Relaxed structures: amorphous Hf60Y24Al9Ta7 oxide

A learned potential made each cell by melting and quenching, and DFT then relaxed it at 0 K.

A cell of the glass, with its volume free (Al3Hf21O66Ta3Y8), relaxed in r2SCAN+rVV10:
101
Lattice="10.6388 0 0 0 10.6388 0 0 0 10.6388" pbc="T T T"
O 4.047 7.756 0.046
O 1.017 2.511 0.102
O 7.548 2.39 0.17
O 3.998 10.573 0.164
O 9.449 0.077 0.438
Y 5.2 1.814 0.378
O 1.041 6.297 0.385
O 3.611 5.221 0.533
O 9.653 8.184 0.888
O 8.987 5.68 1.138
O 7.291 9.34 1.126
O 1.508 0.393 1.31
O 3.295 2.18 1.64
Y 7.437 4.091 1.594
Hf 2.55 6.979 1.557
O 9.827 2.746 1.847
Hf 7.904 7.439 1.799
O 1.653 4.272 1.964
O 1.824 8.754 1.961
O 5.538 3.248 2.141
O 6.354 6.171 2.08
Hf 3.357 10.133 2.105
Hf 1.268 2.256 2.27
Hf 3.728 4.099 2.275
Y 10.521 9.707 2.28
O 5.361 0.389 2.561
Al 6.803 10.073 2.627
Y 10.42 5.124 2.895
O 4.085 8.376 2.865
O 3.627 5.989 3.134
O 1.227 6.698 3.33
O 9.05 7.509 3.406
O 8.264 10.566 3.471
O 0.313 0.942 3.574
O 8.446 4.102 3.64
Hf 5.345 6.996 3.642
O 6.732 8.512 3.558
O 2.834 0.459 3.717
O 3.23 3.353 4.055
O 0.705 3.396 4.273
Y 4.672 1.713 4.398
Y 9.095 1.76 4.499
O 10.45 9.389 4.611
O 6.766 2.465 4.808
O 5.851 5.308 4.757
Hf 2.364 7.209 4.845
Hf 8.502 8.903 4.879
Hf 1.357 0.048 5.215
Ta 7.386 4.218 5.307
O 2.777 9.145 5.443
O 8.646 5.811 5.574
O 4.457 7.277 5.561
Ta 2.061 3.588 5.65
O 2.736 5.412 5.778
O 2.568 1.638 5.902
O 8.297 0.048 6.168
O 10.538 1.255 6.228
O 0.889 7.223 6.217
O 5.057 0.469 6.305
O 8.696 3.254 6.437
O 4.167 3.447 6.354
O 6.576 8.828 6.407
O 0.287 4.521 6.487
Hf 4.685 5.424 6.704
O 9.067 8.131 6.734
Hf 4.489 9.075 6.677
Ta 10.023 6.177 6.806
O 6.452 4.455 7.04
O 0.871 9.732 7.086
Hf 6.738 0.312 7.579
Hf 10.34 2.754 7.59
Hf 3.808 1.939 7.697
O 1.803 3.119 7.712
Hf 9.723 10.373 7.71
O 5.752 6.725 8.05
O 3.361 8.069 8.04
Hf 7.441 7.79 8.067
O 3.181 0.143 8.267
O 8.54 1.489 8.324
O 8.719 6.075 8.302
Hf 1.359 8.231 8.272
O 5.787 1.871 8.522
O 3.761 5.168 8.547
O 5.427 9.52 8.549
O 0.604 6.274 8.562
Y 7.438 3.54 8.725
O 7.94 9.741 8.769
O 0.239 1.043 8.905
O 10.079 8.615 9.116
O 9.713 3.7 9.29
Al 3.85 9.227 9.533
O 3.414 2.414 9.647
Y 1.963 4.367 9.817
O 1.972 9.306 9.838
Hf 4.959 6.085 9.865
Hf 2.029 0.797 10
Hf 9.851 6.66 10.118
O 7.754 7.535 10.114
O 6.347 4.723 10.237
Al 8.605 9.284 10.438
Hf 9.583 1.978 10.601

A cell of the glass, with its volume free (Al3Hf21O65Ta2Y9), relaxed in r2SCAN+rVV10:
100
Lattice="10.8647 0 0 0 10.8647 0 0 0 10.8647" pbc="T T T"
Y 3.465 9.962 0.018
Hf 0.951 1.963 0.194
O 5.265 2.373 0.357
O 7.872 8.118 0.408
O 9.949 1.264 0.538
Hf 4.153 3.995 0.47
O 4.518 7.926 0.561
O 8.996 4.521 0.654
O 5.529 10.619 0.703
Hf 6.277 6.9 1.02
O 1.853 8.315 1.022
O 1.69 0.225 1.097
O 7.438 1.304 1.1
Hf 7.406 10.049 1.174
O 4.851 5.551 1.623
Hf 10.518 5.444 1.681
O 0.528 3.357 1.756
Hf 3.117 6.885 1.783
Hf 0.505 9.56 1.791
Y 8.929 2.686 1.865
Hf 5.579 1.475 2.202
O 3.668 3.392 2.434
O 7.545 6.122 2.409
O 10.226 7.335 2.352
O 6.615 8.502 2.366
O 1.659 5.624 2.498
O 9.214 9.771 2.453
O 6.504 3.34 2.889
O 4.18 0.065 2.968
Hf 8.443 7.736 3.205
O 6.921 0.261 3.281
O 9.444 4.366 3.324
Hf 1.806 3.695 3.395
O 4.055 7.508 3.475
O 1.354 9.378 3.613
O 9.542 1.517 3.666
Al 4.819 3.887 3.767
O 1.761 1.803 3.904
Y 5.458 9.327 4.046
Hf 7.586 4.779 4.058
Ta 8.703 10.732 4.166
O 4.829 2.189 4.361
O 5.631 5.314 4.499
Hf 3.251 0.769 4.644
O 7.704 9.07 4.605
O 3.357 4.358 4.93
O 8.345 6.523 4.854
O 0.738 4.224 5.025
O 10.158 9.906 5.149
Hf 4.245 6.615 5.378
Y 9.95 2.85 5.477
O 7.828 3.455 5.544
Hf 1.117 8.85 5.494
O 5.079 0.008 5.594
O 2.288 7.073 5.642
O 8.286 0.745 5.865
Y 6.336 1.782 6.026
O 10.727 7.318 5.982
O 4.94 8.34 6.003
O 2.602 10.16 6.087
O 2.961 1.782 6.483
Al 3.393 3.465 6.525
Hf 1.019 5.633 6.478
O 0.104 1.285 6.674
Hf 8.938 6.925 6.786
O 5.136 3.414 6.983
O 10.011 5.082 7.139
Hf 9.567 10.629 7.119
O 4.593 5.959 7.301
O 7.319 5.909 7.419
O 8.447 8.89 7.435
Hf 4.749 10.031 7.435
O 0.501 9.614 7.543
O 2.166 4.152 7.556
Hf 1.735 0.516 7.674
O 6.069 0.606 7.897
Ta 6.002 4.726 8.094
O 1.494 6.377 8.326
O 9.038 0.898 8.648
O 3.472 0.103 8.726
O 5.65 8.758 8.728
O 7.298 3.507 8.882
O 9.263 7.052 8.916
Y 4.146 7.023 9.258
Hf 7.583 8.273 9.275
O 2.732 8.586 9.334
O 0.742 0.719 9.436
Y 9.182 4.812 9.391
O 4.795 4.627 9.533
Hf 1.601 4.704 9.523
Y 0.647 7.953 9.595
Y 6.845 1.415 9.734
O 0.085 3.436 9.682
O 6.494 6.491 9.871
Al 9.845 0.147 10.049
O 7.943 10.239 10.094
O 2.557 3.09 10.491
O 0.234 5.908 10.643
O 2.886 5.738 10.808
O 10.459 9.496 10.751

A cell of the glass, with its volume free (Al4Hf21O65Ta2Y8), relaxed in r2SCAN+rVV10:
100
Lattice="10.7563 0 0 0 10.7563 0 0 0 10.7563" pbc="T T T"
O 9.281 0.403 0.102
O 1.358 1.741 0.145
O 8.453 6.162 0.069
Hf 4.394 5.346 0.246
Hf 5.423 9.129 0.16
O 6.39 0.301 0.303
O 2.234 5.399 0.427
O 10.748 7.533 0.464
O 4.326 3.324 0.584
O 6.486 4.964 0.902
O 3.874 0.923 1.002
O 5.237 7.206 0.954
O 7.329 8.754 1.005
O 1.795 10.075 1.597
Hf 7.984 10.566 1.57
Y 10.577 1.926 1.659
Al 7.337 3.524 1.687
O 2.397 7.537 1.739
Y 7.35 6.747 1.933
O 4.483 9.415 1.936
O 8.308 1.962 1.989
Hf 0.56 8.555 2.128
O 4.027 5.482 2.255
O 9.709 9.811 2.326
Hf 1.978 5.431 2.391
Hf 4.126 2.377 2.457
O 0.825 3.741 2.494
O 6.023 2.92 2.729
Al 3.224 10.501 2.701
O 8.463 4.514 2.812
Hf 4.261 7.58 2.843
O 0.334 6.502 2.911
O 2.285 1.346 3.092
O 4.645 0.716 3.627
O 7.466 10.66 3.586
O 6.002 5.946 3.75
O 8.658 7.244 3.75
O 3.246 3.706 3.848
O 5.969 8.299 3.832
Hf 9.816 5.452 4.034
O 10.226 1.892 4.149
O 0.649 8.944 4.101
O 3.313 9.207 4.111
Y 7.561 2.146 4.156
Hf 1.45 2.737 4.288
O 3.045 6.587 4.308
Y 9.258 9.455 4.495
Hf 5.667 10.09 4.688
Hf 4.575 4.972 4.859
O 0.507 4.425 5.062
Hf 7.108 6.934 5.163
O 5.969 3.657 5.432
Ta 1.973 8.135 5.363
O 8.58 5.563 5.743
O 0.53 6.992 5.756
O 7.526 8.785 5.801
O 6.639 0.834 5.866
O 1.414 1.884 6.103
O 8.403 2.915 6.08
Hf 10.139 1.892 6.24
O 9.566 10.732 6.229
O 5.583 6.41 6.386
O 3.45 4.738 6.542
O 1.606 9.63 6.511
O 4.948 9.624 6.559
O 4.248 2.087 6.731
O 2.964 7.461 6.929
Hf 6.291 2.467 7.044
Y 3.218 0.272 7.094
Al 8.829 4.454 7.149
Y 1.357 5.4 7.091
O 10.46 3.79 7.535
Y 7.126 9.858 7.628
Al 3.669 3.451 7.704
Hf 4.678 7.286 7.953
Y 0.043 10.007 8.03
O 9.894 1.382 8.307
O 7.683 3.597 8.287
O 8.658 5.779 8.429
O 1.611 0.786 8.596
O 6.852 1.104 8.597
O 2.214 3.708 8.596
O 8.987 8.851 8.606
O 5.102 3.254 8.724
O 0.663 6.683 8.811
O 5.903 8.584 8.944
O 4.07 0.512 9.209
Hf 0.711 2.579 9.181
O 5.88 5.818 9.24
O 3.521 6.369 9.336
Hf 9.643 7.227 9.546
Hf 8.485 1.765 9.721
Ta 7.375 4.92 9.771
O 1.102 9.258 9.757
Hf 5.192 1.78 10.233
O 3.493 8.864 10.209
Hf 1.988 7.411 10.3
O 9.869 3.101 10.407
Hf 2.385 10.74 10.413
O 7.108 2.997 10.647

A cell of the glass, with its volume free (Al3Hf21O66Ta3Y8), relaxed in r2SCAN+rVV10:
101
Lattice="10.8242 0 0 0 10.8242 0 0 0 10.8242" pbc="T T T"
O 3.577 3.344 0.045
O 9.152 1.239 0.075
Hf 5.216 7.47 0.072
O 5.829 9.773 0.264
Y 10.619 10.331 0.42
Ta 0.339 6.522 0.605
O 1.474 5.019 0.684
O 7.185 7.375 0.7
Hf 2.585 1.666 0.928
O 8.801 9.29 1.035
Ta 8.051 2.302 1.15
O 9.737 3.419 1.165
O 1.706 10.722 1.331
Hf 3.389 4.93 1.376
O 9.411 6.453 1.356
O 7.361 4.261 1.541
O 6.868 0.946 2.03
O 5.008 6.208 2.067
O 1.113 7.296 2.161
Hf 5.28 10.377 2.243
O 3.746 0.96 2.536
O 1.569 2.532 2.489
O 4.78 3.698 2.492
Hf 8.252 7.996 2.515
O 6.398 8.759 2.724
O 3.764 9.097 2.791
O 8.79 2.025 3.009
Hf 10.569 3.175 3.043
Ta 6.298 4.801 2.96
O 2.503 5.004 3.249
Hf 2.21 10.337 3.279
O 0.165 10.488 3.32
O 10.612 5.004 3.61
O 7.216 6.433 3.554
Hf 7.59 0.605 4.028
Y 3.302 2.883 4.01
Hf 1.169 6.381 3.964
Y 5.072 7.564 4.043
O 8.51 9.692 3.964
O 9.789 7.537 4.128
O 5.745 10.816 4.208
O 7.174 3.831 4.443
O 1.556 8.773 4.725
Hf 10.426 9.361 4.796
O 2.442 0.776 4.906
O 3.093 6.914 4.896
O 10.491 2.606 5.022
O 4.837 4.96 4.97
O 5.057 2.301 5.258
Al 5.878 3.729 5.668
O 4.345 9.145 5.735
Y 8.383 7.005 5.912
O 7.8 1.132 5.953
O 6.225 7.108 5.976
Y 4.331 0.553 6.116
O 2.656 3.395 6.077
O 1.251 5.757 6.057
Al 2.806 8.287 6.051
Y 8.732 3.182 6.208
Hf 3.248 5.309 6.261
Y 0.929 1.669 6.507
O 10.42 10.448 6.502
O 9.202 5.191 6.815
O 7.589 9.172 6.876
O 10.28 7.645 6.954
O 6.65 3.878 7.212
O 3.768 7.175 7.337
Hf 5.686 8.5 7.259
O 2.03 9.173 7.382
Hf 8.667 0.052 7.518
Hf 0.104 5.6 7.722
O 2.676 1.2 7.816
O 9.634 1.894 7.816
O 0.901 3.721 8.1
O 4.871 10.386 8.072
O 3.488 4.898 8.321
Hf 0.309 8.666 8.468
O 4.861 2.331 8.659
O 1.387 6.83 8.737
Hf 2.826 2.997 8.87
Al 3.136 6.72 8.986
Hf 2.926 10.185 8.982
O 9.474 9.717 9.084
O 7.324 10.813 9.057
Hf 6.189 3.816 9.189
O 6.102 8.04 9.157
O 8.578 7.251 9.303
O 1.037 10.372 9.415
O 8.132 3.882 9.646
O 3.573 8.411 9.719
Hf 5.627 0.684 9.756
Y 10.275 3.041 9.771
O 10.248 5.374 9.854
O 6.117 5.583 10.082
Hf 7.806 8.947 10.071
O 1.405 2.145 10.185
O 3.741 0.515 10.477
Hf 8.235 5.777 10.547
O 0.289 8.186 10.533
O 6.476 2.282 10.675
O 3.639 6.218 10.655

A cell of the glass, with its volume free (Al3Hf21O65Ta2Y9), relaxed in r2SCAN+rVV10:
100
Lattice="10.7767 0 0 0 10.7767 0 0 0 10.7767" pbc="T T T"
O 3.932 5.933 0.096
Hf 2.29 6.957 0.077
O 10.721 8.247 0.086
O 8.189 9.376 0.326
O 4.581 0.062 0.582
Hf 6.849 0.274 0.786
Y 4.893 4.03 0.773
Ta 9.907 9.985 0.891
O 8.844 4.782 1.036
O 8.833 0.909 1.137
O 1.051 5.738 1.135
Hf 9.492 2.839 1.154
O 6.413 2.213 1.287
Y 2.625 1.105 1.629
O 0.586 2.693 1.592
Ta 4.521 8.969 1.579
O 0.883 10.552 1.556
Y 9.645 6.719 1.71
O 3.117 3.238 1.916
O 2.979 7.758 1.852
O 6.287 9.643 2.096
Hf 1.425 4.286 2.538
O 9.621 9.194 2.648
O 7.8 7.264 2.757
O 3.599 10.114 2.827
O 5.909 4.398 2.901
O 5.147 7.539 2.899
O 8.803 3.023 3.054
Hf 6.726 2.501 3.28
O 10.512 5.425 3.543
O 7.47 0.597 3.606
O 2.817 5.199 3.681
Y 0.864 9.709 3.708
Hf 6.504 6.111 3.761
O 1.296 7.527 3.805
Hf 7.425 9.094 3.769
Hf 3.308 7.124 3.87
O 2.057 0.798 4.149
O 4.927 2.122 4.102
O 0.845 3.292 4.451
Hf 9.523 3.907 4.753
O 8.015 5.309 4.884
Al 0.346 6.496 4.939
O 5.762 9.554 4.867
Y 4.162 0.259 4.994
O 10.386 0.277 5.037
Y 3.922 3.84 4.995
O 4.863 6.106 5.067
O 7.566 2.94 5.178
O 7.125 7.518 5.259
O 8.471 9.644 5.329
O 3.546 8.442 5.433
Hf 8.362 0.883 5.454
O 9.896 7.575 5.647
Hf 1.036 1.655 5.689
O 1.147 9.183 5.882
O 3.052 2.006 6.25
O 9.777 2.392 6.189
O 10.253 5.215 6.197
O 1.744 6.253 6.158
O 6.435 1.139 6.332
Hf 5.456 8.075 6.316
Hf 8.375 6.462 6.586
Hf 10.063 9.416 6.641
Hf 6.73 3.18 7.042
O 4.877 3.944 7.052
Hf 2.315 8.064 7.131
O 8.594 0.107 7.439
O 0.629 0.488 7.527
O 8.018 4.631 7.643
Hf 0.888 5.133 7.705
O 6.604 6.828 7.705
O 5.831 9.523 7.741
O 1.309 3.213 7.827
O 4.127 7.452 7.753
O 2.942 9.912 7.886
Al 6.655 0.478 7.977
O 8.901 8.151 7.976
O 0.544 8.504 8.302
O 4.835 1.092 8.396
Y 9.735 1.738 8.418
Hf 3.224 2.273 8.374
O 7.422 2.111 8.512
Y 4.718 5.599 8.738
O 10.177 5.834 8.819
O 2.092 6.314 8.838
Hf 1.333 10.246 9.23
Al 10.02 7.561 9.293
Y 7.116 8.373 9.381
Hf 4.388 10.088 9.361
O 3.867 3.631 9.573
O 6.611 10.634 9.67
O 2.525 1.008 9.847
Hf 8.357 4.944 9.781
O 10.348 0.135 9.927
O 9.486 3.227 9.946
O 6.397 4.851 10.034
O 8.565 6.912 10.297
O 2.675 9.007 10.292
O 5.206 8.475 10.542

A cell of the glass, with its volume free (Al3Hf21O66Ta3Y8), relaxed in r2SCAN+rVV10:
101
Lattice="10.8507 0 0 0 10.8507 0 0 0 10.8507" pbc="T T T"
O 3.802 6.834 0.079
O 8.986 4.348 0.221
O 8.561 7.348 0.187
O 0.362 3.493 0.571
Hf 1.944 6.566 0.63
Ta 2.523 3.328 0.669
O 4.321 2.97 0.789
O 5.831 10.576 0.909
Y 1.363 10.709 0.936
Y 7.101 8.818 1.149
Hf 7.587 0.954 1.355
O 10.152 9.375 1.389
Hf 7.969 5.735 1.463
O 2.09 1.872 1.84
O 2.487 4.884 1.835
Y 4.307 0.973 1.889
O 9.452 1.475 1.917
O 3.091 9.773 1.918
Hf 9.858 3.44 2.106
O 1.07 7.317 2.295
O 7.791 3.874 2.45
O 9.748 5.705 2.606
O 7.091 7.146 2.557
O 6.442 1.574 2.915
O 7.734 10.187 2.875
O 0.773 10.702 3.102
Hf 9.739 10.017 3.207
O 5.236 5.11 3.275
O 4.127 7.612 3.453
O 4.282 2.612 3.765
Ta 0.123 6.848 3.828
O 10.72 3.196 3.881
Hf 6.319 3.514 3.902
Hf 3.012 9.219 3.908
O 4.495 10.749 3.887
Y 3.266 4.631 4
Hf 5.835 6.9 4.142
O 1.235 5.382 4.275
O 9.702 8.367 4.317
Hf 0.703 1.397 4.421
Hf 6.437 10.807 4.491
O 9.689 0.684 4.595
O 1.478 8.023 4.746
O 7.198 5.271 4.889
O 2.247 0.24 5.047
O 6.283 8.781 5.037
O 2.025 2.961 5.261
Hf 3.611 1.578 5.379
O 7.151 2.332 5.388
O 10.182 6.043 5.735
O 4.89 3.891 5.893
Hf 0.481 4.308 5.897
O 3.724 8.971 5.87
O 7.81 10.689 5.943
O 4.882 6.591 6.005
O 5.302 0.743 6.103
O 9.437 3.569 6.272
Hf 8.918 1.546 6.36
Hf 8.378 5.307 6.488
O 0.204 1.412 6.558
Y 9 8.962 6.575
O 2.165 5.42 6.782
Y 2.22 7.778 6.834
O 7.826 7.204 6.907
Hf 5.337 8.41 6.999
Hf 5.84 2.398 7.114
Al 5.272 5.294 7.142
O 0.465 9.223 7.084
O 3.676 2.38 7.479
O 6.745 4.334 7.514
Ta 0.55 0.01 7.948
O 9.289 0.164 7.94
O 7.675 2.039 7.985
O 2.379 0.222 8.063
O 0.509 3.97 8.065
O 6.854 9.311 8.189
Hf 2.615 4.049 8.276
O 5.873 6.688 8.278
O 3.819 8.367 8.363
O 4.373 4.922 8.733
O 8.855 5.414 8.698
O 9.379 8.343 8.723
O 5.409 1.083 8.786
Al 3.562 1.188 9.027
Hf 7.395 0.263 9.07
Hf 7.68 7.331 9.08
Y 7.392 3.819 9.614
O 2.466 2.524 9.677
Hf 10.627 4.718 9.823
O 0.227 10.485 9.795
Al 5.121 6.302 9.913
O 1.98 4.93 10.085
O 6.001 7.969 10.356
O 7.37 1.89 10.522
O 0.115 6.546 10.458
Hf 10.365 8.539 10.454
Y 3.973 9.084 10.519
O 3.321 0.297 10.572
O 6.521 5.466 10.725
O 1.635 8.529 10.738
O 8.211 10.285 10.712
